Relaxed surfaces of Sc3Al5O12 (Ia-3d)

Miller indices refer to the conventional cell with roughly a = 11.7 Å. A slab's termination, or an adsorbate's site, needn't be the most stable one. Unless it was free, the lattice is the bulk crystal's, which may come from another functional.

A (111) slab (80 Al, 192 O and 48 Sc atoms), relaxed in r2SCAN with the first 124 atoms held:
320
Lattice="16.5048 0 0 8.2524 14.2936 0 0 0 28.3979" pbc="T T F"
Al 4.126 2.382 11.672
Al 12.379 2.382 11.672
Al 8.252 9.529 11.672
Al 16.505 9.529 11.672
O 16.731 3.719 11.788
O 11.36 12.239 11.788
O 21.424 12.63 11.788
O 10.909 1.273 12.135
O 3.9 4.21 12.135
O 9.948 8.811 12.135
O 8.929 3.458 12.156
O 6.783 4.831 12.156
O 9.045 6.004 12.156
Sc 6.189 0 12.514
Sc 14.442 0 12.514
Sc 1.032 1.787 12.514
Al 9.284 1.787 12.514
O 5.822 2.185 12.504
O 11.702 3.949 12.504
Al 5.158 5.36 12.514
Sc 13.41 5.36 12.514
O 15.486 6.134 12.525
Al 10.316 7.147 12.514
Al 18.568 7.147 12.514
O 7.234 8.159 12.504
Sc 5.158 8.933 12.514
Al 13.41 8.933 12.514
O 19.954 10.344 12.525
O 14.074 12.109 12.525
Sc 9.284 12.507 12.514
Al 17.536 12.507 12.514
O 18.2 5.483 12.893
O 17.298 8.29 12.873
O 15.035 9.462 12.873
O 12.153 10.084 12.893
O 17.182 10.835 12.873
O 19.161 13.021 12.893
O 13.171 1.664 13.241
O 3.107 2.055 13.241
O 8.478 10.575 13.241
Al 8.252 4.765 13.357
Al 16.505 4.765 13.357
Al 12.379 11.911 13.357
Al 20.631 11.911 13.357
O 13.397 7.474 13.473
O 19.838 7.865 13.473
O 16.279 13.248 13.473
O 1.47 0.067 13.841
O 15.712 1.239 13.841
O 14.809 4.046 13.82
O 22.101 10.802 13.82
O 7.576 12.987 13.841
O 12.605 13.739 13.82
Al 3.095 0.596 14.199
Sc 11.347 0.596 14.199
O 9.271 1.37 14.21
Al 6.189 2.382 14.199
Al 14.442 2.382 14.199
O 17.524 3.395 14.188
Sc 3.095 4.169 14.199
Al 11.347 4.169 14.199
O 4.803 5.58 14.21
O 10.683 7.344 14.21
Al 7.221 7.742 14.199
Sc 15.473 7.742 14.199
Sc 10.316 9.529 14.199
Sc 18.568 9.529 14.199
Al 7.221 11.316 14.199
Sc 15.473 11.316 14.199
O 10.683 11.714 14.188
O 21.308 13.479 14.188
O 6.557 0.718 14.578
O 7.46 3.525 14.557
O 9.722 4.698 14.557
O 12.605 5.319 14.578
O 7.576 6.071 14.557
O 5.596 8.256 14.578
O 16.279 5.81 14.925
O 19.838 11.193 14.925
O 13.397 11.584 14.925
Al 0 0 15.041
Al 8.252 0 15.041
Al 4.126 7.147 15.041
Al 12.379 7.147 15.041
O 11.36 2.71 15.157
O 4.919 3.101 15.157
O 8.478 8.483 15.157
O 19.161 6.037 15.504
O 17.182 8.223 15.525
O 12.153 8.974 15.504
O 15.035 9.596 15.525
O 17.298 10.768 15.525
O 18.2 13.576 15.504
O 3.449 0.815 15.894
O 14.074 2.58 15.894
Sc 9.284 2.978 15.883
Al 17.536 2.978 15.883
Sc 6.189 4.765 15.883
Sc 14.442 4.765 15.883
Sc 9.284 6.551 15.883
Al 17.536 6.551 15.883
O 14.074 6.949 15.873
O 19.954 8.714 15.873
Al 13.41 10.125 15.883
Sc 21.663 10.125 15.883
O 7.234 10.899 15.894
Al 10.316 11.911 15.883
Al 18.568 11.911 15.883
O 15.486 12.924 15.873
Sc 13.41 13.698 15.883
Al 21.663 13.698 15.883
O 17.182 1.306 16.242
O 9.045 13.054 16.242
O 23.288 14.227 16.242
O 12.153 0.555 16.262
O 2.657 3.492 16.262
O 9.948 10.247 16.262
O 8.478 1.046 16.61
O 4.919 6.428 16.61
O 11.36 6.82 16.61
Al 4.126 2.382 16.726
Al 12.379 2.382 16.726
Al 8.252 9.529 16.726
Al 16.505 9.529 16.726
O 4.519 4.28 7.324
O 9.693 8.156 7.35
O 17.557 6.18 7.539
O 13.061 10.266 7.555
O 21.001 10.378 7.595
O 14.834 5.137 7.718
Sc 19.504 5.462 7.674
Sc 11.456 8.961 7.663
Al 15.222 12.465 7.726
O 13.619 13.051 7.728
Sc 23.586 12.532 7.835
Sc 15.525 1.865 7.857
O 15.699 10.842 7.883
Sc 10.368 14.196 7.854
O 15.553 8.013 7.994
O 20.913 13.542 7.958
O 13.517 2.175 8.145
O 18.226 9.613 8.095
O 7.79 10.664 8.128
O 3.391 1.374 8.218
Al 14.415 6.746 8.165
O 19.888 7.442 8.228
O 12.93 7.632 8.222
Al 19.894 9.184 8.188
O 9.37 3.418 8.319
O 18.187 3.911 8.382
Al 16.612 4.896 8.393
O 10.792 10.859 8.374
Al 12.444 11.731 8.409
O 16.593 13.211 8.389
Al 20.746 11.897 8.47
Al 8.334 4.698 8.61
O 15.059 0.138 8.788
O 0.855 1.215 8.762
Sc 17.413 7.811 8.807
O 8.849 12.944 8.753
Al 13.307 0.576 8.891
Al 5.101 4.137 8.937
Sc 14.485 9.549 8.891
Al 2.21 2.39 9.04
Al 9.351 7.757 8.984
Al 9.219 11.195 9.014
Al 10.292 2.258 9.132
O 15.713 3.37 9.134
Sc 13.328 4.138 9.115
O 11.565 13.227 9.125
Sc 5.285 0.661 9.194
Sc 6.353 9.417 9.17
Sc 17.297 11.244 9.205
O 7.128 1.421 9.255
O 6.811 4.474 9.299
O 11.8 5.416 9.349
O 5.945 7.458 9.312
O 22.332 11.777 9.257
O 8.957 6.066 9.404
O 10.006 0.66 9.53
O 3.897 5.283 9.606
O 10.905 8.304 9.635
O 19.561 11.767 9.76
Al 8.228 0.006 9.889
Al 4.183 7.116 9.947
O 16.831 5.727 9.962
O 14.09 6.201 10.043
Al 12.35 7.136 9.961
O 8.139 8.515 10.042
O 20.643 9.175 9.993
O 13.066 11.151 9.974
Al 16.503 0.001 10.066
O 5.053 2.753 10.058
O 11.474 3.024 10.107
O 15.641 10.742 10.445
O 14.752 13.518 10.37
O 15.992 8.234 10.467
O 12.908 0.769 10.598
O 17.94 9.818 10.589
O 9.276 10.87 10.736
O 2.43 2.636 10.756
Al 15.491 3.013 10.839
O 19.031 6.979 10.82
O 13.061 8.647 10.809
Al 19.54 10.303 10.837
O 17.474 12.953 10.826
Al 11.369 13.661 10.824
Sc 7.029 2.821 10.925
Sc 10.544 4.816 10.922
Al 15.627 6.612 10.866
Sc 7.185 6.703 10.903
Al 14.394 11.866 10.859
Al 22.71 11.868 10.946
Sc 19.472 13.781 10.945
Sc 18.634 4.795 10.955
Sc 11.34 10.078 10.969
O 4.353 0.56 11.127
O 15.779 1.314 11.149
O 13.823 3.536 11.09
O 9.74 14.236 11.128
O 6.517 10.16 11.168
O 23.978 13.035 11.179
O 8.019 1.038 11.546
O 11.666 6.429 11.601
O 5.138 6.886 11.578
O 16.223 3.803 16.747
O 21.618 12.182 16.736
O 11.643 12.633 16.753
O 5.557 1.286 17.086
O 7.593 3.457 17.125
O 12.725 4.241 17.096
O 9.732 4.818 17.097
O 7.474 6.009 17.101
O 6.553 8.816 17.144
Al 7.19 1.814 17.541
Al 11.346 5.3 17.518
Sc 15.446 1.965 17.641
O 4.786 3.931 17.562
Sc 3.134 5.336 17.584
O 17.504 6.078 17.554
Al 6.226 7.128 17.602
Al 14.361 7.273 17.572
Al 19.571 8.905 17.569
O 13.036 10.375 17.593
O 18.979 12.116 17.567
Sc 23.584 12.283 17.566
Al 15.52 12.546 17.586
Sc 10.513 14.275 17.581
O 10.797 2.188 17.664
O 9.276 8.269 17.679
O 15.584 8.42 17.751
Sc 11.319 9.026 17.824
O 15.87 10.87 17.823
Sc 18.65 14.287 17.756
O 17.957 9.453 17.909
O 20.817 10.062 17.933
O 13.897 13.044 17.95
O 13.496 1.982 18.125
O 8.07 10.684 18.094
O 3.196 1.712 18.224
O 14.86 5.765 18.332
Al 16.536 4.76 18.438
O 19.602 7.44 18.498
Al 20.661 11.981 18.495
Al 8.305 4.777 18.558
Al 12.356 11.924 18.555
O 16.804 13.172 18.63
O 13.135 7.907 18.654
O 18.225 4.007 18.753
O 20.441 13.847 18.791
O 10.822 10.79 18.905
O 0.813 1.078 19.055
O 7.04 1.217 19.139
O 15.386 3.422 19.084
O 22.378 11.635 19.106
O 11.687 13.583 19.112
Sc 4.971 0.713 19.151
Sc 13.395 3.9 19.24
O 11.799 5.294 19.176
O 5.775 7.449 19.229
Sc 6.212 9.596 19.227
Sc 14.701 9.678 19.202
Sc 17.662 11.114 19.193
Al 5.195 4.002 19.336
Al 2.06 2.378 19.436
Al 13.076 0.89 19.454
Al 10.479 2.407 19.452
O 9.327 3.663 19.526
O 6.809 4.526 19.5
O 8.668 6.267 19.502
Al 9.176 7.906 19.471
Al 9.148 10.897 19.454
O 9.763 0.821 19.714
O 4.009 5.294 19.676
Sc 17.673 7.772 19.725
O 8.634 12.618 19.683
O 14.742 0.418 19.817
O 10.914 7.936 19.78
Al 8.158 0.141 19.876
Al 12.278 6.833 19.859
Al 24.597 14.202 19.891
O 4.83 2.464 20.045
Al 20.65 7.197 19.984
O 13.423 11.341 20.001
O 19.64 11.554 19.985
O 12.166 2.335 20.137
O 16.741 5.665 20.144
O 8.383 9.377 20.139
Al 15.15 6.442 20.181
O 15.637 8.097 20.262
O 15.984 10.907 20.381
O 18.202 9.499 20.537
Sc 18.641 4.882 20.676
O 21.112 8.97 20.678
Al 19.799 10.024 20.705
Al 14.804 12.088 20.687
O 13.593 6.044 20.775
O 19.091 6.902 20.943
O 15.317 13.657 21.009
O 2.147 2.966 21.059
